Relaxed structures from a DFT study of ZrAl3 (I4/mmm)

They can include metastable forms and reference structures, such as a clean host or a free molecule. Learned potentials proposed many of the starting structures, and made any amorphous part.

A crystal (ZrAl3), relaxed in rev-vdW-DF2:
{"group": "I4/mmm", "cell": {"a": 4.007, "c": 17.296}, "sites": [["Al", "4c", 0, 0.5, 0], ["Al", "4d", 0, 0.5, 0.25], ["Al", "4e", 0, 0, 0.3749], ["Zr", "4e", 0, 0, 0.1187]]}

A crystal (ZrAl3), relaxed in rev-vdW-DF2:
{"group": "Pm-3m", "cell": {"a": 4.096}, "sites": [["Al", "3c", 0, 0.5, 0.5], ["Zr", "1a", 0, 0, 0]]}
